Relaxed surfaces of ZrMgCu2O4 (P2/m)

Miller indices refer to the conventional cell with roughly a = 5.6 Å, b = 3.2 Å, c = 6.0 Å, beta = 108.0°. A slab's termination, or an adsorbate's site, needn't be the most stable one. Unless it was free, the lattice is the bulk crystal's, which may come from another functional.

A (001) slab (16 Cu, 8 Mg, 32 O and 8 Zr atoms), relaxed in r2SCAN:
64
Lattice="5.4627 6.4816 0 -5.4627 6.4816 0 0 0 26.4012" pbc="T T F"
Cu 1.912 3.16 7.195
Cu -1.674 8.149 7.196
Cu 3.789 8.148 7.194
Cu 1.912 9.643 7.194
O -1.669 3.437 7.847
O -1.669 9.92 7.846
O 0.918 1.653 8.036
O 0.957 4.811 8.021
O 0.917 8.134 8.034
O 0.957 11.293 8.021
O -1.833 6.508 8.079
O 3.629 6.509 8.081
Zr -5.412 6.45 8.846
Zr 0.05 6.449 8.845
Zr -0.027 3.259 9.134
Mg -2.721 4.923 9.114
Mg 2.742 4.924 9.114
Zr -0.027 9.74 9.134
Mg -2.79 7.973 9.484
Mg 2.673 7.972 9.483
O -0.872 1.605 10.138
O 1.868 3.241 10.089
O -0.903 4.906 10.088
O -0.872 8.086 10.137
O 1.867 9.722 10.089
O -0.903 11.387 10.088
O -3.754 6.404 10.166
O 1.708 6.405 10.166
Cu 1.9 3.207 11.913
Cu -0.952 4.883 11.923
Cu 1.9 9.688 11.912
Cu -0.953 11.364 11.923
Cu -0.859 1.644 11.973
Cu -3.715 6.446 11.983
Cu 1.749 6.447 11.983
Cu -0.859 8.125 11.972
O 1.94 3.163 13.73
O 1.941 9.645 13.729
O -0.908 1.665 13.808
O -0.942 4.845 13.758
O -3.681 6.482 13.807
O 1.782 6.482 13.806
O -0.909 8.146 13.806
O -0.942 11.327 13.758
Mg 0.977 4.732 14.412
Mg 0.976 11.213 14.411
Mg 0.908 1.682 14.782
Zr -1.786 6.499 14.761
Zr 3.676 6.5 14.76
Mg 0.908 8.164 14.781
Zr -1.863 3.209 15.049
Zr -1.864 9.69 15.049
O 0.019 3.267 15.818
O 0.019 9.748 15.816
O -2.731 4.893 15.86
O 2.732 4.894 15.859
O -2.77 8.051 15.874
O 2.692 8.052 15.873
O -0.145 6.677 16.049
O -0.146 0.195 16.051
Cu -0.14 4.908 16.697
Cu -3.727 6.4 16.701
Cu 1.736 6.402 16.703
Cu -0.142 11.388 16.698

A (001) slab with CO added as an adsorbate (1 C, 16 Cu, 8 Mg, 33 O and 8 Zr atoms), relaxed in r2SCAN with the first 20 atoms held:
66
Lattice="5.4627 6.4816 0 -5.4627 6.4816 0 0 0 26.4012" pbc="T T F"
Cu 1.912 3.16 7.195
Cu -1.674 8.149 7.196
Cu 3.789 8.148 7.194
Cu 1.912 9.643 7.194
O -1.669 3.437 7.847
O -1.669 9.92 7.846
O 0.918 1.653 8.036
O 0.957 4.811 8.021
O 0.917 8.134 8.034
O 0.957 11.293 8.021
O -1.833 6.508 8.079
O 3.629 6.509 8.081
Zr -5.412 6.45 8.846
Zr 0.05 6.449 8.845
Zr -0.027 3.259 9.134
Mg -2.721 4.923 9.114
Mg 2.742 4.924 9.114
Zr -0.027 9.74 9.134
Mg -2.79 7.973 9.484
Mg 2.673 7.972 9.483
O 1.862 3.241 10.1
O -0.904 4.904 10.09
O 1.713 6.399 10.145
O -0.873 8.084 10.124
O 1.864 9.719 10.103
O -0.903 11.387 10.087
O -0.871 1.607 10.151
O -3.754 6.403 10.166
Cu 1.853 3.241 11.931
Cu -0.967 4.794 11.924
Cu 1.818 6.422 11.949
Cu -0.884 8.126 11.948
Cu 1.942 9.676 11.93
Cu -0.958 11.372 11.921
Cu -0.862 1.649 11.997
Cu -3.716 6.418 11.984
O -0.903 1.647 13.85
O 1.881 3.21 13.754
O -0.974 4.745 13.757
O -3.672 6.438 13.807
O 1.874 6.482 13.751
O -0.932 8.139 13.768
O 1.975 9.613 13.76
O -0.932 11.31 13.759
Mg 0.981 11.179 14.383
Mg 0.929 4.833 14.545
Mg 0.916 8.106 14.718
Mg 0.931 1.656 14.761
Zr -1.733 6.446 14.759
Zr 3.68 6.463 14.779
Zr -1.876 9.666 14.996
Zr -1.851 3.188 15.089
O 0.038 6.452 15.739
O 2.705 4.881 15.844
O 0.008 9.687 15.801
O 0.059 3.275 15.867
O -2.638 4.874 15.911
O -2.726 8.013 15.857
O 2.675 7.988 15.922
O -0.133 0.173 16.092
Cu -3.738 6.316 16.665
Cu -0.146 11.331 16.659
Cu 1.621 6.542 16.931
Cu 0.629 4.281 17.271
C 1.145 5.428 18.532
O 1.416 6.06 19.463

A (001) slab with CO added as an adsorbate (1 C, 16 Cu, 8 Mg, 33 O and 8 Zr atoms), relaxed in r2SCAN with the first 20 atoms held:
66
Lattice="5.4627 6.4816 0 -5.4627 6.4816 0 0 0 26.4012" pbc="T T F"
Cu 1.912 3.16 7.195
Cu -1.674 8.149 7.196
Cu 3.789 8.148 7.194
Cu 1.912 9.643 7.194
O -1.669 3.437 7.847
O -1.669 9.92 7.846
O 0.918 1.653 8.036
O 0.957 4.811 8.021
O 0.917 8.134 8.034
O 0.957 11.293 8.021
O -1.833 6.508 8.079
O 3.629 6.509 8.081
Zr -5.412 6.45 8.846
Zr 0.05 6.449 8.845
Zr -0.027 3.259 9.134
Mg -2.721 4.923 9.114
Mg 2.742 4.924 9.114
Zr -0.027 9.74 9.134
Mg -2.79 7.973 9.484
Mg 2.673 7.972 9.483
O 1.886 3.252 10.037
O -0.869 1.601 10.147
O -0.903 4.908 10.076
O 1.877 9.725 10.057
O -0.894 11.387 10.118
O -3.749 6.401 10.159
O 1.708 6.409 10.195
O -0.869 8.088 10.15
Cu 2.017 3.347 11.831
Cu -0.98 4.975 11.899
Cu 1.878 9.655 11.867
Cu -0.925 1.431 11.979
Cu -3.728 6.405 11.973
Cu 1.842 6.446 12.029
Cu -0.872 8.078 11.996
Cu -0.962 11.463 11.979
O 2.046 3.311 13.629
O -0.975 4.923 13.717
O 1.914 9.589 13.664
O -0.907 1.469 13.826
O -3.682 6.485 13.796
O -0.94 8.084 13.838
O 1.877 6.459 13.88
O -0.922 11.411 13.852
Mg 1.008 1.778 14.29
Mg 0.92 4.785 14.356
Mg 1.028 11.194 14.394
Zr -1.871 3.204 14.879
Mg 0.925 8.067 14.854
Zr -1.817 6.445 14.968
Zr -1.757 9.715 14.955
Zr 3.649 6.496 15.087
O 0.106 3.269 15.542
O -2.741 4.803 15.751
O 0.093 9.706 15.786
O -2.808 8.125 15.88
O 2.751 8.147 15.855
O 2.742 4.765 16.002
O -0.129 6.585 16.009
Cu 1.295 5.702 16.727
O 5.005 6.562 16.718
Cu -4.281 7.32 16.691
Cu 0.013 11.281 16.736
Cu 0.688 3.277 17.254
C 1.063 3.365 18.963
O 1.331 3.425 20.064

A (001) slab (16 Cu, 8 Mg, 32 O and 8 Zr atoms), relaxed in r2SCAN with the first 20 atoms held:
64
Lattice="5.4627 6.4816 0 -5.4627 6.4816 0 0 0 26.4012" pbc="T T F"
Cu 1.912 3.16 7.195
Cu -1.674 8.149 7.196
Cu 3.789 8.148 7.194
Cu 1.912 9.643 7.194
O -1.669 3.437 7.847
O -1.669 9.92 7.846
O 0.918 1.653 8.036
O 0.957 4.811 8.021
O 0.917 8.134 8.034
O 0.957 11.293 8.021
O -1.833 6.508 8.079
O 3.629 6.509 8.081
Zr -5.412 6.45 8.846
Zr 0.05 6.449 8.845
Zr -0.027 3.259 9.134
Mg -2.721 4.923 9.114
Mg 2.742 4.924 9.114
Zr -0.027 9.74 9.134
Mg -2.79 7.973 9.484
Mg 2.673 7.972 9.483
O 1.885 3.252 10.043
O -0.87 1.602 10.146
O -0.905 4.908 10.073
O -0.871 8.087 10.146
O 1.875 9.725 10.061
O -0.895 11.387 10.116
O -3.749 6.402 10.162
O 1.71 6.408 10.195
Cu 2.033 3.357 11.837
Cu -1.027 4.98 11.892
Cu 1.904 9.652 11.874
Cu -0.959 1.423 11.977
Cu -3.718 6.42 11.977
Cu 1.865 6.424 12.028
Cu -0.881 8.077 11.988
Cu -0.967 11.466 11.976
O 2.058 3.324 13.639
O -1.027 4.94 13.709
O 1.941 9.584 13.67
O -0.936 1.45 13.82
O -3.681 6.513 13.802
O -0.933 8.081 13.827
O 1.89 6.422 13.881
O -0.905 11.409 13.85
Mg 0.971 1.795 14.261
Mg 0.861 4.784 14.311
Mg 1.057 11.199 14.384
Mg 0.948 8.056 14.828
Zr -1.857 3.203 14.945
Zr -1.699 9.715 14.909
Zr -1.823 6.443 14.985
Zr 3.666 6.498 15.1
O 0.087 3.261 15.499
O -2.753 4.818 15.771
O 0.125 9.694 15.768
O -2.761 8.147 15.929
O 2.745 8.122 15.872
O -0.112 6.585 15.975
O 2.819 4.746 16.109
Cu 1.33 5.743 16.689
O 5.042 6.552 16.682
Cu -4.264 7.341 16.693
Cu 0.052 11.267 16.732
Cu 1.484 3.312 16.808

A (001) slab with H2O added as an adsorbate (16 Cu, 2 H, 8 Mg, 33 O and 8 Zr atoms), relaxed in r2SCAN with the first 20 atoms held:
67
Lattice="5.4627 6.4816 0 -5.4627 6.4816 0 0 0 26.4012" pbc="T T F"
Cu 1.912 3.16 7.195
Cu -1.674 8.149 7.196
Cu 3.789 8.148 7.194
Cu 1.912 9.643 7.194
O -1.669 3.437 7.847
O -1.669 9.92 7.846
O 0.918 1.653 8.036
O 0.957 4.811 8.021
O 0.917 8.134 8.034
O 0.957 11.293 8.021
O -1.833 6.508 8.079
O 3.629 6.509 8.081
Zr -5.412 6.45 8.846
Zr 0.05 6.449 8.845
Zr -0.027 3.259 9.134
Mg -2.721 4.923 9.114
Mg 2.742 4.924 9.114
Zr -0.027 9.74 9.134
Mg -2.79 7.973 9.484
Mg 2.673 7.972 9.483
O -0.872 1.604 10.14
O 1.858 3.241 10.112
O -0.9 4.905 10.091
O -0.873 8.084 10.123
O 1.864 9.72 10.099
O -0.904 11.387 10.084
O -3.751 6.4 10.152
O 1.707 6.403 10.166
Cu 1.83 3.285 11.95
Cu -0.879 4.805 11.927
Cu -0.835 8.152 11.949
Cu 1.886 9.675 11.924
Cu -0.951 11.361 11.917
Cu -0.842 1.677 11.976
Cu -3.75 6.415 11.961
Cu 1.774 6.43 11.985
O 1.931 9.633 13.749
O -0.94 11.322 13.75
O -0.899 1.692 13.816
O 1.876 3.254 13.775
O -0.92 4.764 13.761
O -3.719 6.451 13.772
O 1.834 6.502 13.802
O -0.912 8.175 13.767
Mg 0.951 11.198 14.441
Zr -1.79 6.483 14.628
Mg 0.927 1.668 14.744
Mg 0.942 4.854 14.693
Zr 3.686 6.495 14.741
Mg 0.902 8.126 14.824
Zr -1.893 3.22 15.02
Zr -1.88 9.694 15.022
O -2.67 4.903 15.826
O -0.058 6.53 15.77
O -2.738 8.012 15.809
O 0.005 9.744 15.815
O 0.082 3.253 15.871
O 2.745 4.896 15.875
O 2.723 8.078 15.911
O -0.111 0.187 16.023
Cu -3.707 6.353 16.678
Cu -0.162 11.386 16.722
H 0.168 3.349 16.849
Cu 2.1 6.492 16.921
Cu -0.077 5.653 17.358
O -0.098 4.292 18.499
H 0.5 4.342 19.247

A (001) slab with H2O added as an adsorbate (16 Cu, 2 H, 8 Mg, 33 O and 8 Zr atoms), relaxed in r2SCAN with the first 20 atoms held:
67
Lattice="5.4627 6.4816 0 -5.4627 6.4816 0 0 0 26.4012" pbc="T T F"
Cu 1.912 3.16 7.195
Cu -1.674 8.149 7.196
Cu 3.789 8.148 7.194
Cu 1.912 9.643 7.194
O -1.669 3.437 7.847
O -1.669 9.92 7.846
O 0.918 1.653 8.036
O 0.957 4.811 8.021
O 0.917 8.134 8.034
O 0.957 11.293 8.021
O -1.833 6.508 8.079
O 3.629 6.509 8.081
Zr -5.412 6.45 8.846
Zr 0.05 6.449 8.845
Zr -0.027 3.259 9.134
Mg -2.721 4.923 9.114
Mg 2.742 4.924 9.114
Zr -0.027 9.74 9.134
Mg -2.79 7.973 9.484
Mg 2.673 7.972 9.483
O 1.888 3.253 10.027
O 1.88 9.728 10.046
O -0.869 1.599 10.137
O -0.905 4.91 10.072
O -0.891 11.387 10.13
O -3.749 6.401 10.166
O 1.706 6.413 10.202
O -0.868 8.091 10.164
Cu 2.054 3.361 11.813
Cu -0.983 5.033 11.888
Cu 1.827 9.69 11.852
Cu -0.915 1.396 11.96
Cu -3.727 6.385 11.984
Cu 1.828 6.482 12.04
Cu -0.862 8.098 12.021
Cu -0.955 11.475 12.001
O 2.09 3.329 13.603
O 1.854 9.642 13.646
O -0.972 5.001 13.703
O -0.899 1.445 13.796
O -3.672 6.472 13.81
O 1.859 6.506 13.896
O -0.94 8.11 13.874
O -0.934 11.448 13.885
Mg 1.034 1.784 14.265
Mg 0.941 4.803 14.317
Mg 1.008 11.217 14.462
Zr -1.828 3.212 14.688
Mg 0.916 8.111 14.903
Zr -1.831 6.484 15.018
Zr -1.779 9.744 14.993
Zr 3.621 6.525 15.134
O 0.158 3.262 15.418
O -2.678 4.769 15.79
O 2.777 8.241 15.813
O 0.084 9.774 15.834
O -2.833 8.149 15.879
O 2.722 4.8 16.006
O -0.157 6.629 16.07
Cu 1.201 5.603 16.719
Cu -4.373 7.469 16.692
O 4.943 6.642 16.786
Cu -0.047 11.362 16.772
Cu -0.363 3.534 17.139
H -2.393 4.336 17.46
O -1.905 3.932 18.238
H -2.386 3.114 18.419

A (001) slab with H2O added as an adsorbate (16 Cu, 2 H, 8 Mg, 33 O and 8 Zr atoms), relaxed in r2SCAN with the first 20 atoms held:
67
Lattice="5.4627 6.4816 0 -5.4627 6.4816 0 0 0 26.4012" pbc="T T F"
Cu 1.912 3.16 7.195
Cu -1.674 8.149 7.196
Cu 3.789 8.148 7.194
Cu 1.912 9.643 7.194
O -1.669 3.437 7.847
O -1.669 9.92 7.846
O 0.918 1.653 8.036
O 0.957 4.811 8.021
O 0.917 8.134 8.034
O 0.957 11.293 8.021
O -1.833 6.508 8.079
O 3.629 6.509 8.081
Zr -5.412 6.45 8.846
Zr 0.05 6.449 8.845
Zr -0.027 3.259 9.134
Mg -2.721 4.923 9.114
Mg 2.742 4.924 9.114
Zr -0.027 9.74 9.134
Mg -2.79 7.973 9.484
Mg 2.673 7.972 9.483
O 1.888 9.733 10.025
O 1.878 3.245 10.057
O -0.893 4.906 10.115
O -0.869 8.083 10.144
O -0.898 11.388 10.096
O -0.868 1.608 10.163
O -3.752 6.408 10.177
O 1.714 6.401 10.161
Cu 2.009 9.771 11.816
Cu 1.895 3.193 11.867
Cu -0.953 11.475 11.933
Cu -0.886 1.564 12.017
Cu -0.934 4.972 11.974
Cu 1.765 6.401 11.976
Cu -3.67 6.489 11.999
Cu -0.919 7.938 11.977
O 2.04 9.729 13.606
O 1.934 3.132 13.663
O -0.914 4.925 13.838
O -3.645 6.523 13.836
O 1.808 6.477 13.803
O -0.913 7.964 13.821
O -0.926 11.424 13.771
O -0.952 1.578 13.873
Mg 0.994 8.244 14.325
Mg 1.019 11.255 14.339
Mg 1.026 4.709 14.402
Mg 0.921 1.665 14.754
Zr -1.826 9.687 14.925
Zr -1.827 3.232 15.011
Zr 3.609 6.449 14.996
Zr -1.89 6.469 15.01
O 0.082 9.665 15.664
O 0.055 3.258 15.8
O -2.856 4.815 15.765
O 2.686 4.801 15.759
O -2.769 8.139 15.838
O 2.581 8.092 15.888
O 5.325 6.633 16.184
Cu -0.091 4.84 16.729
Cu 1.007 7.375 16.681
Cu 0.075 11.257 16.654
O -0.652 6.578 16.855
Cu -4.186 6.81 17.352
H -1.829 6.785 17.921
O -2.662 6.878 18.501
H -2.589 7.749 18.904

A (001) slab (16 Cu, 8 Mg, 32 O and 8 Zr atoms), relaxed in r2SCAN with the first 20 atoms held:
64
Lattice="5.4627 6.4816 0 -5.4627 6.4816 0 0 0 26.4012" pbc="T T F"
Cu 1.912 3.16 7.195
Cu -1.674 8.149 7.196
Cu 3.789 8.148 7.194
Cu 1.912 9.643 7.194
O -1.669 3.437 7.847
O -1.669 9.92 7.846
O 0.918 1.653 8.036
O 0.957 4.811 8.021
O 0.917 8.134 8.034
O 0.957 11.293 8.021
O -1.833 6.508 8.079
O 3.629 6.509 8.081
Zr -5.412 6.45 8.846
Zr 0.05 6.449 8.845
Zr -0.027 3.259 9.134
Mg -2.721 4.923 9.114
Mg 2.742 4.924 9.114
Zr -0.027 9.74 9.134
Mg -2.79 7.973 9.484
Mg 2.673 7.972 9.483
O 1.891 3.252 10.019
O 1.89 9.733 10.019
O -0.891 4.905 10.118
O -0.891 11.386 10.117
O -0.868 1.604 10.161
O -3.747 6.403 10.168
O 1.715 6.403 10.167
O -0.869 8.086 10.16
Cu 2.015 3.273 11.81
Cu 2.016 9.755 11.81
Cu -0.951 1.464 12.005
Cu -0.956 5.012 11.975
Cu -3.644 6.438 11.985
Cu 1.818 6.435 11.985
Cu -0.952 7.943 12.004
Cu -0.957 11.49 11.974
O 2.054 3.219 13.595
O 2.055 9.7 13.595
O -0.898 4.949 13.836
O -3.622 6.512 13.816
O 1.841 6.512 13.816
O -0.899 11.429 13.835
O -0.944 1.488 13.862
O -0.944 7.97 13.861
Mg 0.987 1.754 14.343
Mg 1.063 4.756 14.343
Mg 0.988 8.236 14.342
Mg 1.063 11.238 14.341
Zr -1.785 3.223 14.972
Zr -1.784 9.705 14.97
Zr -1.844 6.443 15.121
Zr 3.618 6.443 15.122
O 0.125 3.165 15.684
O 0.125 9.643 15.684
O -2.839 4.779 15.751
O 2.624 4.779 15.751
O -2.803 8.154 15.912
O 2.662 8.154 15.913
Cu 0.032 4.741 16.662
O -0.461 6.509 16.664
O 5.003 6.506 16.664
Cu -4.323 7.388 16.698
Cu 1.14 7.389 16.698
Cu 0.033 11.219 16.66
